Relaxed point defects in NbPO5 (P21/c)

Each is one defect in a periodic cell, named by the atoms that it adds and removes. Nearby atoms may have rearranged, and its site needn't be the most stable one. Unless it was free, the lattice is the bulk crystal's, which may come from another functional.

Nb in place of one O atom (Nb17O79P16, charge +3), loosely relaxed in r2SCAN:
112
Lattice="6.8089 -10.6523 -0.0156 -6.8089 -10.6523 0.0156 6.0491 0 -11.3037" pbc="T T T"
O 4.211 -17.336 -10.951
O 4.179 -12.076 -10.969
O 10.915 -12.163 -10.917
O 4.024 -6.769 -10.904
P 1.332 -14.712 -10.229
P 8.167 -9.496 -10.216
P 1.354 -9.388 -10.193
P 8.065 -14.866 -10.114
O 1.94 -10.782 -10.034
O 1.999 -16.07 -9.904
O 8.74 -10.866 -9.92
O 8.354 -16.367 -9.74
O 2.201 -13.598 -9.692
O 9.131 -8.385 -9.721
O 6.766 -4.046 -9.588
O 6.654 -14.79 -9.453
O 9.028 -13.867 -9.522
O -0.036 -9.368 -9.545
O 6.833 -9.339 -9.497
O 2.231 -8.358 -9.483
Nb 3.265 -17.389 -9.193
Nb 3.325 -11.98 -9.192
Nb 10.148 -12.161 -9.122
Nb 3.474 -6.807 -9.026
Nb 6.4 -16.839 -8.71
O 4.322 -5.122 -8.674
O 4.929 -18.371 -8.599
O 4.534 -15.934 -8.567
O 4.401 -10.485 -8.634
O 11.1 -10.476 -8.614
O 4.61 -13.195 -8.401
O 4.732 -2.492 -8.377
O 4.82 -7.83 -8.344
Nb -1.152 -9.498 -7.891
Nb 5.735 -4.104 -7.886
Nb 5.775 -9.467 -7.815
Nb 5.627 -14.506 -7.575
O 2.322 -17.37 -7.475
O 2.277 -11.913 -7.497
O 9.147 -12.059 -7.398
O 6.846 -5.721 -7.398
O 6.86 -11.067 -7.302
O -0.001 -10.958 -7.264
O 0.226 -7.73 -7.319
O 2.528 -6.656 -7.226
O 0.336 -13.446 -7.115
O 7.183 -8.185 -7.009
O 7.187 -13.496 -6.917
P 0.938 -12.094 -6.794
P 7.748 -6.795 -6.796
P 1.069 -6.497 -6.786
P 7.804 -12.095 -6.689
O -1.856 -9.263 -6.081
O 4.956 -4.145 -6.081
O 4.936 -9.493 -6.033
O 4.952 -14.946 -5.853
O 1.18 -17.167 -5.304
O 1.185 -11.934 -5.3
O 0.991 -6.329 -5.29
O 8.007 -11.849 -5.214
P -1.653 -14.543 -4.559
P -1.662 -9.173 -4.543
P 5.158 -9.225 -4.533
P 5.122 -14.534 -4.351
O -1.089 -13.156 -4.34
O 5.682 -13.137 -4.288
O 5.721 -7.83 -4.349
O -1.119 -7.795 -4.218
O -0.726 -10.284 -4.104
O -0.748 -15.624 -3.993
O 6.073 -10.294 -3.964
O -3.048 -9.354 -3.918
O 3.78 -9.321 -3.873
O 3.76 -3.987 -3.948
O 3.692 -14.598 -3.827
O -0.808 -4.923 -3.693
Nb 0.342 -17.264 -3.484
Nb 0.341 -11.926 -3.486
Nb 7.156 -11.912 -3.376
Nb 0.322 -6.595 -3.353
O 1.343 -18.842 -3.031
O 1.338 -8.173 -2.997
O 1.32 -2.863 -2.977
O 1.266 -13.514 -2.898
O 1.689 -16.191 -2.666
O 1.715 -10.842 -2.743
O 1.74 -5.533 -2.713
O -5.135 -10.83 -2.571
Nb 2.717 -3.932 -2.268
Nb 2.622 -14.606 -2.173
Nb 2.692 -9.279 -2.226
Nb -4.1 -9.228 -2.222
O -0.726 -17.365 -1.816
O 6.033 -12.047 -1.758
O -0.747 -11.939 -1.84
O -3.036 -12.935 -1.698
O -2.994 -7.595 -1.749
O -0.682 -6.677 -1.651
O 3.69 -12.956 -1.627
O 3.757 -7.628 -1.633
O -2.631 -15.798 -1.435
O 4.15 -15.788 -1.372
O -2.683 -10.457 -1.379
O 4.132 -10.495 -1.347
P -2.117 -11.847 -1.165
P 4.711 -6.537 -1.179
P 4.648 -11.898 -1.119
P -2.118 -6.527 -1.117
O 1.866 -9.279 -0.396
O -4.869 -9.047 -0.362
O 1.893 -3.936 -0.437
O 1.845 -14.675 -0.292

Nb in place of one O atom (Nb17O79P16, charge +5), loosely relaxed in r2SCAN:
112
Lattice="6.8089 -10.6523 -0.0156 -6.8089 -10.6523 0.0156 6.0491 0 -11.3037" pbc="T T T"
O 4.047 -17.501 -10.924
O 10.899 -12.043 -10.947
O 4.31 -6.944 -10.927
O 4.43 -11.734 -10.739
Nb 4.149 -9.611 -10.291
P 1.294 -9.418 -10.309
P 1.299 -14.756 -10.203
P 8.1 -14.712 -10.221
P 7.95 -9.419 -10.242
O 2.348 -8.29 -10.175
O 8.587 -10.755 -9.899
O 2.317 -10.572 -9.879
O 2 -5.428 -9.924
O 8.702 -5.441 -9.875
O 2.319 -13.635 -9.776
O 6.42 -9.447 -9.752
O 8.97 -13.61 -9.668
O 8.703 -8.28 -9.572
O 6.742 -14.757 -9.539
O 6.809 -3.84 -9.479
O 0.098 -9.33 -9.437
Nb 10.08 -11.979 -9.171
Nb 3.342 -6.564 -9.152
Nb 3.297 -17.425 -9.121
Nb 3.389 -12.283 -8.984
O 4.377 -8.421 -8.661
O 4.345 -15.856 -8.582
O 11.202 -10.544 -8.627
O 4.529 -5.356 -8.535
O 4.652 -18.545 -8.412
O 4.594 -2.574 -8.375
O 4.789 -13.13 -8.259
Nb 5.755 -14.887 -7.8
Nb -1.14 -9.397 -7.769
Nb 5.748 -3.892 -7.784
Nb 5.823 -9.369 -7.673
O 9.051 -11.938 -7.468
O 2.307 -6.851 -7.521
O 2.318 -17.352 -7.379
O 2.336 -11.921 -7.42
O 6.739 -11.042 -7.405
O 6.902 -16.393 -7.314
O 6.91 -5.523 -7.286
O 0.032 -10.967 -7.236
O 7.019 -7.997 -7.209
O 7.144 -13.514 -7.075
O 0.391 -13.409 -6.968
O 0.296 -8.195 -6.947
P 7.698 -12.141 -6.804
P 7.749 -6.65 -6.773
P 0.959 -12.023 -6.692
P 0.973 -6.865 -6.735
O 4.935 -14.812 -6.023
O -1.953 -9.461 -6.001
O 4.91 -9.423 -6.021
O 4.906 -4.031 -6.007
O 1.083 -17.302 -5.258
O 7.86 -11.854 -5.327
O 1.276 -6.6 -5.275
O 1.28 -11.837 -5.226
P 5.185 -14.564 -4.52
P -1.649 -14.457 -4.492
P -1.616 -9.216 -4.511
P 5.11 -9.197 -4.464
O -1.073 -7.808 -4.361
O 5.699 -13.16 -4.293
O -1.03 -13.095 -4.291
O 5.648 -7.806 -4.271
O -0.747 -15.578 -3.977
O -0.657 -10.274 -4.011
O 6.039 -10.278 -3.97
O -0.644 -4.961 -4.012
O 3.702 -9.348 -3.918
O 3.826 -14.747 -3.837
O -2.955 -9.349 -3.774
O 3.812 -3.863 -3.791
Nb 7.143 -11.94 -3.454
Nb 0.357 -6.631 -3.469
Nb 0.287 -17.178 -3.41
Nb 0.416 -11.921 -3.426
O 1.275 -18.842 -2.978
O 1.36 -13.528 -2.956
O 1.302 -8.2 -2.977
O 1.347 -2.832 -2.955
O -5.017 -10.872 -2.787
O 1.713 -16.194 -2.712
O 1.745 -5.51 -2.692
O 1.74 -10.864 -2.638
Nb -4.204 -9.235 -2.279
Nb 2.727 -14.605 -2.21
Nb 2.695 -9.247 -2.216
Nb 2.661 -3.961 -2.196
O -0.784 -6.721 -1.854
O 6.09 -11.972 -1.779
O -0.749 -17.288 -1.738
O 3.788 -12.956 -1.697
O -0.7 -11.934 -1.737
O 3.743 -7.582 -1.746
O -3.119 -7.641 -1.586
O 4.139 -10.46 -1.409
O -2.672 -15.771 -1.301
O -3.061 -12.75 -1.342
O 4.134 -15.848 -1.237
P 4.691 -11.853 -1.162
P -2.115 -6.595 -1.111
P 4.657 -6.531 -1.136
P -2.002 -11.766 -1.002
O -2.422 -10.229 -1.018
O -5.106 -9.561 -0.461
O 1.841 -14.578 -0.408
O 1.788 -9.2 -0.432
O 1.809 -3.915 -0.393

Nb in place of one O atom (Nb17O79P16, charge +7), loosely relaxed in r2SCAN:
112
Lattice="6.8089 -10.6523 -0.0156 -6.8089 -10.6523 0.0156 6.0491 0 -11.3037" pbc="T T T"
O 4.042 -17.3 -10.97
O 4.301 -7.005 -11.011
O 10.99 -12.134 -10.863
O 4.221 -11.992 -10.909
P 1.38 -14.725 -10.198
P 8.151 -14.832 -10.086
P 8.172 -9.424 -10.085
P 1.367 -9.294 -10.117
O 8.682 -10.836 -9.853
O 1.923 -10.696 -9.914
O 8.704 -5.444 -9.901
O 2.298 -13.598 -9.799
O 1.912 -5.569 -9.738
O -0.051 -9.228 -9.556
O 9.129 -8.362 -9.588
O 6.794 -3.875 -9.585
O 6.767 -14.695 -9.457
O 9.068 -13.733 -9.54
O 6.784 -9.242 -9.461
O 2.216 -8.229 -9.411
Nb 3.575 -6.72 -9.271
Nb 10.084 -12.109 -9.061
Nb 3.297 -11.929 -9.113
Nb 3.359 -17.339 -9.047
O 4.396 -5.103 -8.754
O 11.118 -10.457 -8.695
O 4.323 -10.394 -8.676
O 4.355 -15.786 -8.506
O 4.764 -18.409 -8.334
O 4.69 -13.046 -8.315
O 4.677 -7.748 -8.192
O 4.692 -2.455 -8.243
Nb 5.766 -3.995 -7.973
Nb -1.188 -9.435 -7.949
Nb 5.627 -14.551 -7.831
Nb 5.716 -9.412 -7.84
O 2.234 -12.038 -7.465
O 2.215 -17.32 -7.402
O 6.806 -10.99 -7.365
O 9.114 -11.955 -7.348
O -0.02 -10.995 -7.342
O 6.733 -5.652 -7.299
O 7.054 -16.237 -7.18
P 1.089 -6.762 -7.06
O 0.258 -13.48 -6.951
O 7.147 -13.438 -6.952
O 0.618 -8.14 -6.947
O 7.027 -8.131 -6.926
O 2.608 -6.519 -6.905
P 0.868 -12.084 -6.776
P 7.65 -6.752 -6.754
P 7.71 -12.052 -6.749
O 4.698 -9.723 -6.095
O -1.897 -9.445 -6.08
O 4.613 -4.317 -6.099
O 4.971 -14.756 -5.954
O 1.117 -11.87 -5.275
O 1.015 -17.175 -5.218
O 7.854 -11.723 -5.247
Nb 3.712 -6.145 -5.108
O 4.812 -7.698 -4.717
P -1.818 -14.578 -4.605
P -1.734 -9.357 -4.584
P 4.784 -9.352 -4.639
P 5.311 -14.602 -4.473
O -1.096 -7.904 -4.351
O -1.132 -13.325 -4.291
O 2.115 -6.362 -4.318
O 5.809 -13.187 -4.171
O 5.594 -5.294 -4.169
O -0.42 -5.015 -4.112
O -0.807 -10.383 -3.998
O 5.989 -9.974 -3.952
O 3.536 -4.129 -4.032
O 3.506 -9.597 -3.877
O -3.093 -9.337 -3.913
O 4.032 -14.841 -3.658
Nb 7.085 -11.779 -3.462
Nb 0.163 -6.844 -3.463
Nb 0.431 -11.972 -3.448
Nb 0.475 -17.198 -3.339
O 1.451 -13.523 -2.978
O 1.293 -18.821 -2.935
O 1.353 -2.797 -2.935
O 1.22 -8.179 -2.779
O 1.716 -16.111 -2.647
O 1.626 -10.857 -2.585
O -5.114 -10.804 -2.606
Nb -4.094 -9.251 -2.174
Nb 2.823 -14.514 -2.095
Nb 2.748 -3.616 -2.082
Nb 2.679 -9.338 -2.034
O -2.902 -7.576 -1.864
O -0.824 -17.257 -1.849
O -0.686 -12.047 -1.797
O 6.083 -11.848 -1.759
O -0.652 -6.473 -1.792
O 3.778 -7.704 -1.745
O 3.832 -12.917 -1.637
O -2.987 -12.829 -1.642
O 3.89 -5.246 -1.605
O -2.563 -10.391 -1.404
O 4.1 -10.472 -1.241
P -2.074 -6.544 -1.154
P 4.607 -6.543 -1.182
P -1.975 -11.739 -1.078
O -2.673 -5.171 -1.132
P 4.743 -11.837 -1.029
O 1.825 -3.937 -0.438
O 1.962 -14.617 -0.299
O 1.875 -9.214 -0.289
O -4.737 -9.013 -0.323

Nb in place of one O atom (Nb17O79P16, charge -1), loosely relaxed in r2SCAN:
112
Lattice="6.8089 -10.6523 -0.0156 -6.8089 -10.6523 0.0156 6.0491 0 -11.3037" pbc="T T T"
O 4.265 -6.784 -10.975
O 4.188 -17.388 -10.93
O 4.184 -12.134 -10.93
O 10.951 -12.046 -10.929
P 1.31 -14.786 -10.202
P 8.117 -9.419 -10.213
P 8.175 -14.79 -10.129
P 1.36 -9.4 -10.149
O 8.683 -5.509 -9.964
O 1.927 -10.782 -9.929
O 8.663 -10.817 -9.946
O 1.903 -5.548 -9.815
O 2.209 -13.675 -9.708
O 9.059 -8.354 -9.692
O 9.104 -13.716 -9.622
O 6.726 -4.005 -9.584
O 6.796 -14.668 -9.485
O -0.033 -9.296 -9.533
O 6.744 -9.291 -9.534
O 2.254 -8.317 -9.525
Nb 3.455 -6.725 -9.251
Nb 3.366 -17.364 -9.109
Nb 3.373 -12.067 -9.11
Nb 10.151 -11.972 -9.118
O 4.361 -15.82 -8.605
O 4.343 -10.47 -8.614
O 11.182 -10.497 -8.63
O 4.296 -5.161 -8.583
O 4.714 -13.145 -8.397
O 4.695 -18.494 -8.334
O 4.667 -7.796 -8.281
O 4.696 -2.502 -8.328
Nb 5.691 -9.397 -7.853
Nb 5.692 -4.024 -7.902
Nb 5.706 -14.729 -7.822
Nb -1.06 -9.34 -7.821
O 2.285 -17.308 -7.442
O 2.304 -12.061 -7.435
O 9.094 -11.969 -7.422
O 6.795 -5.695 -7.369
O 0.039 -11.032 -7.322
O 6.795 -11.03 -7.346
O 6.752 -16.33 -7.194
O 0.331 -13.513 -7.018
O 7.166 -13.49 -6.967
O 7.152 -8.158 -7.032
O 0.388 -8.149 -7.006
P 0.924 -12.126 -6.776
P 7.717 -12.091 -6.761
P 7.711 -6.767 -6.809
O 2.286 -6.498 -6.771
P 0.718 -6.767 -6.378
O 4.793 -14.641 -6.056
O -1.907 -9.521 -6.037
O 4.925 -9.466 -6.024
O 4.877 -4.211 -6.044
O 1.133 -17.187 -5.293
O 1.166 -11.94 -5.276
O 7.932 -11.822 -5.267
Nb 2.657 -5.729 -4.919
P -1.61 -14.543 -4.56
P 5.089 -14.462 -4.563
P -1.694 -9.292 -4.534
P 5.121 -9.192 -4.526
O -1.161 -13.134 -4.335
O 5.656 -13.081 -4.299
O -1.206 -7.892 -4.289
O 5.664 -7.779 -4.333
O -0.779 -4.901 -4.087
O -0.7 -15.581 -3.967
O -0.746 -10.345 -3.989
O 3.76 -4.093 -3.961
O 3.736 -14.61 -3.859
O 6.056 -10.229 -3.936
O -3.079 -9.464 -3.888
O 3.731 -9.279 -3.912
Nb 0.359 -6.578 -3.866
Nb 0.38 -17.299 -3.458
Nb 0.396 -11.96 -3.437
Nb 7.133 -11.899 -3.43
O 1.367 -8.174 -3.099
O 1.389 -18.817 -2.983
O 1.907 -5.522 -3.003
O 1.357 -2.833 -2.987
O 1.313 -13.538 -2.926
O 1.721 -16.177 -2.683
O 1.71 -10.854 -2.706
O -5.149 -10.813 -2.585
Nb 2.707 -14.639 -2.166
Nb -4.067 -9.284 -2.18
Nb 2.617 -9.197 -2.233
Nb 2.668 -3.924 -2.175
O -0.725 -17.338 -1.797
O -0.707 -12.038 -1.778
O 6.05 -12.017 -1.777
O -0.571 -6.587 -1.834
O -3.015 -12.967 -1.674
O -2.879 -7.66 -1.716
O 3.764 -7.598 -1.666
O 3.739 -12.951 -1.627
O -2.639 -15.792 -1.383
O 4.191 -15.841 -1.391
O 4.124 -10.469 -1.404
O -2.627 -10.507 -1.346
P -1.94 -6.553 -1.245
P -2.076 -11.899 -1.121
P 4.662 -11.85 -1.131
P 4.716 -6.536 -1.14
O 1.81 -9.213 -0.402
O 1.806 -3.963 -0.425
O 1.912 -14.653 -0.333
O -4.839 -9.115 -0.339

Nb in place of one O atom (Nb17O79P16, charge +2, atomic moments summing to 0.9 μB), loosely relaxed in r2SCAN:
112
Lattice="6.8089 -10.6523 -0.0156 -6.8089 -10.6523 0.0156 6.0491 0 -11.3037" pbc="T T T"
O 4.191 -12.101 -10.966
O 4.228 -17.335 -10.936
O 10.929 -12.138 -10.913
O 4.035 -6.764 -10.895
P 1.306 -14.719 -10.242
P 8.157 -9.47 -10.207
P 1.364 -9.409 -10.189
P 8.085 -14.833 -10.115
O 1.958 -10.79 -10.017
O 8.735 -10.841 -9.912
O 8.746 -5.438 -9.948
O 2.188 -13.616 -9.707
O 9.105 -8.359 -9.72
O 1.624 -5.644 -9.69
O -0.041 -9.384 -9.566
O 6.74 -4.025 -9.6
O 6.66 -14.729 -9.52
O 9.024 -13.794 -9.542
O 6.812 -9.326 -9.501
O 2.22 -8.345 -9.502
Nb 3.255 -17.348 -9.167
Nb 3.354 -12.035 -9.17
Nb 10.159 -12.113 -9.109
Nb 3.432 -6.776 -9.011
Nb 6.325 -16.843 -8.771
O 4.328 -5.113 -8.675
O 4.451 -15.889 -8.596
O 4.4 -10.497 -8.633
O 11.124 -10.462 -8.606
O 4.858 -18.393 -8.549
O 4.611 -13.225 -8.402
O 4.726 -2.479 -8.359
O 4.775 -7.826 -8.311
Nb -1.118 -9.464 -7.88
Nb 5.724 -4.088 -7.888
Nb 5.745 -9.455 -7.825
Nb 5.694 -14.563 -7.611
O 2.305 -17.351 -7.455
O 2.288 -11.935 -7.487
O 9.155 -12.011 -7.39
O 0.31 -7.855 -7.367
O 6.829 -5.715 -7.398
O 6.851 -11.057 -7.305
O 0.009 -10.967 -7.259
O 2.472 -6.597 -7.244
O 0.345 -13.455 -7.108
O 7.17 -8.179 -7.003
O 7.224 -13.491 -6.938
P 0.943 -12.099 -6.791
P 7.728 -6.789 -6.793
P 0.983 -6.539 -6.825
P 7.8 -12.079 -6.701
O -1.841 -9.269 -6.064
O 4.956 -4.145 -6.073
O 4.925 -9.5 -6.026
O 4.999 -14.949 -5.863
O 1.158 -17.159 -5.298
O 1.192 -11.944 -5.294
O 0.927 -6.399 -5.313
O 8 -11.838 -5.22
P -1.65 -14.545 -4.554
P -1.662 -9.191 -4.53
P 5.154 -9.225 -4.531
P 5.138 -14.537 -4.372
O -1.083 -13.159 -4.334
O 5.691 -13.136 -4.287
O 5.724 -7.833 -4.345
O -1.141 -7.81 -4.181
O -0.716 -10.292 -4.089
O -0.75 -15.626 -3.98
O 6.069 -10.293 -3.955
O -3.049 -9.387 -3.912
O 3.779 -9.312 -3.865
O 3.763 -3.985 -3.945
O 3.709 -14.602 -3.842
O -0.793 -4.916 -3.688
Nb 0.345 -17.268 -3.475
Nb 0.354 -11.936 -3.48
Nb 7.157 -11.912 -3.388
Nb 0.317 -6.599 -3.376
O 1.353 -18.841 -3.022
O 1.34 -8.174 -2.996
O 1.324 -2.863 -2.985
O 1.285 -13.518 -2.897
O 1.698 -16.191 -2.673
O 1.72 -10.845 -2.735
O 1.749 -5.538 -2.743
O -5.129 -10.835 -2.575
Nb 2.711 -3.941 -2.27
Nb 2.65 -14.614 -2.177
Nb 2.688 -9.274 -2.216
Nb -4.093 -9.239 -2.212
O -0.728 -17.366 -1.809
O -0.743 -11.951 -1.836
O 6.046 -12.039 -1.755
O -3.034 -12.945 -1.694
O -2.977 -7.614 -1.735
O -0.666 -6.688 -1.65
O 3.713 -12.957 -1.629
O 3.758 -7.629 -1.613
O -2.638 -15.803 -1.421
O 4.169 -15.805 -1.394
O -2.678 -10.472 -1.368
O 4.136 -10.492 -1.351
P -2.111 -11.863 -1.156
P 4.713 -6.539 -1.158
P 4.662 -11.892 -1.115
P -2.099 -6.54 -1.108
O 1.866 -3.933 -0.453
O 1.856 -9.276 -0.394
O -4.865 -9.073 -0.364
O 1.903 -14.679 -0.309

Nb in place of one O atom (Nb17O79P16, charge +4, atomic moments summing to 0.9 μB), loosely relaxed in r2SCAN:
112
Lattice="6.8089 -10.6523 -0.0156 -6.8089 -10.6523 0.0156 6.0491 0 -11.3037" pbc="T T T"
O 10.922 -12.055 -10.96
O 4.068 -17.499 -10.935
O 4.252 -6.827 -10.921
O 4.385 -11.774 -10.742
P 1.268 -9.452 -10.303
P 1.323 -14.737 -10.192
P 8.115 -14.726 -10.221
Nb 4.126 -9.692 -10.204
P 8.008 -9.415 -10.242
O 2.144 -10.71 -10.013
O 2.35 -8.371 -10.024
O 8.65 -10.755 -9.914
O 1.988 -5.442 -9.915
O 8.711 -5.439 -9.882
O 2.331 -13.632 -9.767
O 8.989 -13.619 -9.68
O 6.511 -9.449 -9.742
O 8.78 -8.281 -9.58
O 6.75 -14.737 -9.543
O 6.823 -3.842 -9.473
O 0.05 -9.339 -9.447
Nb 10.107 -11.988 -9.179
Nb 3.308 -17.407 -9.127
Nb 3.354 -6.585 -9.13
Nb 3.374 -12.237 -8.936
O 4.427 -8.374 -8.656
O 4.347 -15.825 -8.6
O 11.2 -10.533 -8.628
O 4.522 -5.351 -8.51
O 4.667 -18.511 -8.394
O 4.624 -2.57 -8.388
O 4.792 -13.098 -8.23
Nb 5.75 -14.853 -7.816
Nb -1.139 -9.38 -7.778
Nb 5.761 -3.903 -7.784
Nb 5.834 -9.415 -7.716
O 9.096 -11.963 -7.46
O 2.297 -6.806 -7.494
O 2.325 -17.342 -7.389
O 2.319 -11.897 -7.373
O 6.792 -11.062 -7.399
O 6.871 -16.385 -7.314
O 6.916 -5.523 -7.287
O 0.011 -10.962 -7.218
O 7.032 -8.004 -7.246
O 7.181 -13.53 -7.064
O 0.384 -13.403 -6.945
O 0.303 -8.186 -6.949
P 7.74 -12.158 -6.799
P 7.744 -6.675 -6.799
P 0.936 -12.013 -6.664
P 0.956 -6.843 -6.733
O 4.937 -14.795 -6.03
O -1.953 -9.447 -5.999
O 4.935 -9.449 -6.035
O 4.9 -4.027 -6.011
O 1.079 -17.322 -5.28
O 7.903 -11.868 -5.319
O 1.241 -6.575 -5.268
O 1.24 -11.825 -5.195
P 5.173 -14.551 -4.527
P -1.657 -14.468 -4.494
P -1.636 -9.206 -4.507
P 5.121 -9.216 -4.489
O 5.712 -13.155 -4.297
O -1.05 -13.102 -4.276
O -1.081 -7.806 -4.34
O 5.644 -7.82 -4.278
O -0.751 -15.589 -3.991
O -0.69 -10.272 -3.991
O 6.06 -10.284 -3.976
O -0.683 -4.962 -3.994
O 3.799 -14.7 -3.867
O 3.714 -9.377 -3.934
O -2.981 -9.331 -3.783
O 3.803 -3.886 -3.798
Nb 7.159 -11.939 -3.457
Nb 0.352 -6.618 -3.454
Nb 0.294 -17.197 -3.434
Nb 0.375 -11.911 -3.393
O 1.288 -18.841 -3
O 1.314 -8.192 -2.985
O 1.354 -2.839 -2.959
O 1.33 -13.518 -2.945
O 1.711 -16.186 -2.744
O -5.022 -10.873 -2.745
O 1.733 -5.506 -2.679
O 1.721 -10.859 -2.622
Nb -4.199 -9.229 -2.253
Nb 2.709 -14.596 -2.226
Nb 2.702 -9.252 -2.234
Nb 2.67 -3.953 -2.182
O -0.733 -17.291 -1.75
O 6.096 -11.988 -1.79
O 3.768 -7.593 -1.765
O -0.779 -6.712 -1.83
O 3.783 -12.95 -1.706
O -0.733 -11.953 -1.722
O -3.11 -7.632 -1.575
O -3.068 -12.814 -1.363
O 4.155 -10.465 -1.422
O -2.668 -15.786 -1.316
O 4.13 -15.824 -1.316
P 4.698 -11.858 -1.172
O -2.507 -10.291 -1.067
P -2.124 -6.566 -1.114
P 4.675 -6.541 -1.148
P -2.054 -11.783 -1.001
O -5.146 -9.395 -0.464
O 1.851 -14.589 -0.411
O 1.855 -9.19 -0.432
O 1.812 -3.922 -0.387

Nb in place of one O atom (Nb17O79P16, charge +6, atomic moments summing to 0.9 μB), loosely relaxed in r2SCAN:
112
Lattice="6.8089 -10.6523 -0.0156 -6.8089 -10.6523 0.0156 6.0491 0 -11.3037" pbc="T T T"
O 4.029 -17.506 -10.912
O 10.893 -12.03 -10.935
O 4.378 -7.156 -10.921
O 4.51 -11.601 -10.689
Nb 4.218 -9.365 -10.517
P 1.338 -9.435 -10.303
P 7.955 -9.4 -10.254
P 8.098 -14.712 -10.2
O 2.321 -8.234 -10.221
P 7.963 -4.259 -10.246
O 8.544 -10.761 -9.93
O 2.481 -10.482 -9.862
O 8.582 -5.574 -9.902
O 2.034 -5.414 -9.892
O 2.188 -13.781 -9.763
O 6.407 -9.355 -9.782
O 8.943 -13.599 -9.639
O 6.735 -14.789 -9.538
O 8.725 -8.31 -9.523
O 6.677 -3.957 -9.515
O 0.15 -9.404 -9.421
Nb 3.23 -12.389 -9.153
Nb 10.05 -11.966 -9.169
Nb 3.301 -17.447 -9.108
Nb 3.309 -6.592 -9.106
O 4.311 -15.842 -8.618
O 11.19 -10.551 -8.625
O 4.338 -8.484 -8.621
O 4.541 -5.433 -8.49
O 4.658 -18.563 -8.43
O 4.667 -13.14 -8.391
O 4.534 -2.592 -8.347
Nb 5.702 -14.852 -7.824
Nb -1.136 -9.417 -7.772
Nb 5.695 -3.902 -7.758
Nb 5.888 -9.208 -7.66
O 2.302 -11.933 -7.534
O 8.984 -11.876 -7.487
O 6.674 -10.955 -7.492
O 2.272 -6.845 -7.517
O 2.374 -17.283 -7.337
O 6.879 -16.345 -7.303
O 7.025 -13.416 -7.152
O 0.034 -10.957 -7.21
O 6.949 -5.467 -7.212
O 7.104 -7.926 -7.125
O 0.362 -13.406 -7.032
O 0.252 -8.16 -6.97
P 7.615 -12.061 -6.855
P 1.019 -17.207 -6.678
P 0.963 -12.04 -6.725
P 0.925 -6.835 -6.736
O 4.907 -14.789 -6.034
O -1.947 -9.476 -6.01
O 4.973 -9.344 -6.016
O 4.89 -4.053 -5.973
O 7.754 -11.797 -5.373
O 1.327 -11.891 -5.264
O 1.267 -6.599 -5.284
O 1.169 -17.229 -5.186
P 5.178 -14.592 -4.524
P -1.629 -14.461 -4.466
P -1.608 -9.244 -4.519
P 5.139 -9.16 -4.45
O -1.059 -7.838 -4.358
O 5.694 -13.191 -4.267
O -0.991 -13.101 -4.31
O 5.69 -7.775 -4.238
O -0.644 -4.995 -4.052
O -0.649 -10.307 -4.026
O -0.725 -15.574 -3.943
O 6.032 -10.262 -3.944
O 3.719 -9.303 -3.935
O 3.84 -14.801 -3.81
O -2.952 -9.367 -3.792
O 3.847 -3.829 -3.739
Nb 7.116 -11.947 -3.472
Nb 0.361 -6.653 -3.485
Nb 0.31 -17.168 -3.352
Nb 0.452 -11.935 -3.445
O 1.322 -8.207 -2.997
O 1.365 -2.815 -2.964
O 1.275 -18.85 -2.939
O 1.405 -13.536 -2.943
O -5.016 -10.889 -2.828
O 1.756 -10.855 -2.664
O 1.761 -5.51 -2.734
O 1.747 -16.214 -2.63
Nb -4.204 -9.276 -2.301
Nb 2.752 -14.618 -2.18
Nb 2.723 -9.24 -2.227
Nb 2.646 -3.974 -2.195
O 6.108 -11.963 -1.77
O 3.764 -7.575 -1.755
O -0.753 -6.744 -1.844
O -0.741 -17.256 -1.697
O 3.827 -12.983 -1.683
O -0.669 -11.96 -1.732
O -3.091 -7.677 -1.601
O 4.136 -10.474 -1.422
O -2.692 -15.763 -1.27
O -3.035 -12.736 -1.174
P 4.706 -11.857 -1.154
O -2.36 -10.202 -1.076
P -2.086 -6.65 -1.107
P 4.654 -6.518 -1.12
O -2.632 -5.249 -1.107
P -1.939 -11.753 -0.955
O -5.041 -9.65 -0.451
O 1.864 -14.586 -0.387
O 1.813 -9.148 -0.439
O 1.726 -3.99 -0.414
